Relaxed structures from a DFT study of WF6 adsorbed on bare monoclinic HfO2(001)

They can include metastable forms and reference structures, such as a clean host or a free molecule. Learned potentials proposed many of the starting structures, and made any amorphous part.

A slab (F6Hf32O64W), relaxed in r2SCAN+rVV10 with the first 24 atoms held:
103
Lattice="10.179 0 0 0 10.3684 0 0 0 31" pbc="T T F"
O 4.043 3.686 5
O 9.132 3.686 5
O 4.043 8.87 5
O 9.132 8.87 5
O 1.29 1.035 5.263
O 6.38 1.035 5.263
O 1.29 6.219 5.263
O 6.38 6.219 5.263
Hf 2.806 4.949 5.895
Hf 7.896 4.949 5.895
Hf 2.806 10.133 5.895
Hf 7.896 10.133 5.895
Hf 0.106 2.399 6.099
Hf 5.196 2.399 6.099
Hf 0.106 7.583 6.099
Hf 5.196 7.583 6.099
O 1.55 3.67 6.667
O 6.64 3.67 6.667
O 1.55 8.854 6.667
O 6.64 8.854 6.667
O 3.633 1.3 6.998
O 8.723 1.3 6.998
O 3.633 6.484 6.998
O 8.723 6.484 6.998
O 3.918 3.964 7.594
O 9.018 3.965 7.588
O 3.921 9.15 7.603
O 9.021 9.154 7.588
O 0.874 1.602 7.987
O 5.96 1.6 7.995
O 0.878 6.782 7.976
O 5.968 6.779 7.977
Hf 2.454 2.821 8.48
Hf 7.557 2.814 8.468
Hf 2.457 8.002 8.479
Hf 7.56 7.994 8.461
Hf 4.744 0.236 8.825
Hf 9.834 0.242 8.823
Hf 4.735 5.428 8.805
Hf 9.84 5.42 8.813
O 1.221 4.168 9.315
O 6.306 4.167 9.285
O 1.242 9.38 9.297
O 6.32 9.358 9.276
O 3.194 1.329 9.746
O 8.282 1.321 9.732
O 3.198 6.508 9.716
O 8.294 6.5 9.718
O 8.659 3.848 10.194
O 3.57 3.873 10.214
O 3.604 9.06 10.234
O 8.697 9.053 10.182
O 0.491 6.226 10.609
O 5.561 6.191 10.621
O 0.467 1.031 10.659
O 5.533 0.982 10.68
Hf 7.122 4.933 11.089
Hf 2.046 4.985 11.131
Hf 7.127 10.099 11.11
Hf 2.056 10.156 11.125
Hf 9.457 7.589 11.444
Hf 9.359 2.345 11.49
Hf 4.308 2.38 11.468
Hf 4.389 7.576 11.471
O 5.881 3.605 11.939
O 6.02 8.685 11.939
O 0.876 8.769 11.922
O 0.686 3.723 11.997
O 7.946 6.425 12.321
O 2.895 6.465 12.334
O 7.91 1.152 12.36
O 2.759 1.304 12.388
O 8.209 3.845 12.88
O 3.1 3.947 12.909
O 8.358 8.988 12.907
O 3.176 9.173 13.003
O 0.203 6.705 13.221
O 0.065 1.542 13.299
O 5.103 1.613 13.298
O 5.292 6.694 13.261
Hf 1.523 2.831 13.794
Hf 6.99 7.652 13.794
Hf 1.632 8 13.835
Hf 6.615 2.822 13.859
Hf 9.265 5.255 13.932
Hf 3.975 5.455 14.04
Hf 9.01 0.196 14.106
Hf 3.753 0.446 14.138
F 5.719 9.624 14.234
O 0.462 9.388 14.64
O 5.446 4.183 14.692
O 0.464 4.141 14.795
O 7.832 1.613 14.912
O 8.022 6.373 14.909
O 2.722 6.679 14.934
O 2.569 1.674 15.018
F 5.77 7.701 15.647
O 7.619 9.256 15.6
F 5.316 0.972 15.85
F 3.996 9.449 15.86
W 6.019 9.586 16.284
F 6.812 0.284 17.545
F 5.55 8.66 17.788

A slab (F6Hf32O64W), relaxed in r2SCAN+rVV10 with the first 24 atoms held:
103
Lattice="10.179 0 0 0 10.3684 0 0 0 31" pbc="T T F"
O 4.043 3.686 5
O 9.132 3.686 5
O 4.043 8.87 5
O 9.132 8.87 5
O 1.29 1.035 5.263
O 6.38 1.035 5.263
O 1.29 6.219 5.263
O 6.38 6.219 5.263
Hf 2.806 4.949 5.895
Hf 7.896 4.949 5.895
Hf 2.806 10.133 5.895
Hf 7.896 10.133 5.895
Hf 0.106 2.399 6.099
Hf 5.196 2.399 6.099
Hf 0.106 7.583 6.099
Hf 5.196 7.583 6.099
O 1.55 3.67 6.667
O 6.64 3.67 6.667
O 1.55 8.854 6.667
O 6.64 8.854 6.667
O 3.633 1.3 6.998
O 8.723 1.3 6.998
O 3.633 6.484 6.998
O 8.723 6.484 6.998
O 3.924 3.969 7.592
O 9.015 3.96 7.589
O 3.926 9.146 7.602
O 9.016 9.154 7.575
O 0.876 1.6 7.986
O 5.969 1.582 7.995
O 0.877 6.78 7.973
O 5.974 6.769 7.966
Hf 2.464 2.813 8.472
Hf 7.55 2.817 8.474
Hf 2.462 7.993 8.476
Hf 7.564 7.984 8.458
Hf 4.752 0.222 8.835
Hf 9.827 0.239 8.813
Hf 4.735 5.437 8.808
Hf 9.849 5.41 8.811
O 1.228 4.155 9.31
O 6.298 4.175 9.299
O 6.283 9.289 9.346
O 1.24 9.376 9.287
O 3.2 1.314 9.737
O 8.274 1.315 9.732
O 3.189 6.487 9.703
O 8.304 6.494 9.711
O 8.693 9.046 10.132
O 8.648 3.85 10.193
O 3.582 3.858 10.206
O 3.606 9.05 10.228
O 0.504 6.21 10.602
O 5.587 6.259 10.622
O 0.453 1.018 10.656
O 5.545 0.989 10.675
Hf 7.115 4.944 11.096
Hf 2.065 4.988 11.115
Hf 7.138 10.089 11.128
Hf 2.054 10.152 11.103
Hf 9.477 7.602 11.411
Hf 9.359 2.35 11.483
Hf 4.313 2.371 11.466
Hf 4.41 7.622 11.517
O 5.855 3.621 11.944
O 0.913 8.74 11.906
O 0.68 3.73 11.976
O 5.92 8.868 12.176
O 7.963 6.45 12.311
O 2.929 6.474 12.313
O 7.872 1.184 12.358
O 2.737 1.319 12.364
O 8.392 9.004 12.728
O 3.085 3.947 12.89
O 8.192 3.872 12.867
O 3.176 9.17 12.97
O 0.198 6.717 13.232
O 0.036 1.566 13.292
O 5.109 1.556 13.32
O 5.335 6.686 13.268
Hf 1.469 2.872 13.781
Hf 7.031 7.699 13.77
Hf 1.632 8.009 13.844
Hf 6.62 2.8 13.851
Hf 9.223 5.288 13.934
Hf 4.001 5.428 14.006
Hf 8.946 0.188 14.072
Hf 3.661 0.472 14.107
O 0.398 9.381 14.585
O 5.435 4.15 14.698
O 0.41 4.163 14.794
O 7.829 1.643 14.919
O 7.96 6.384 14.924
O 2.726 6.618 14.909
O 2.531 1.72 15.006
F 7.54 9.25 15.056
F 5.406 7.954 15.509
F 5.114 0.123 15.587
F 3.08 9.226 15.649
W 4.573 8.944 16.937
O 3.884 7.63 17.716
F 6.194 9.077 17.752
F 3.853 10.315 17.905
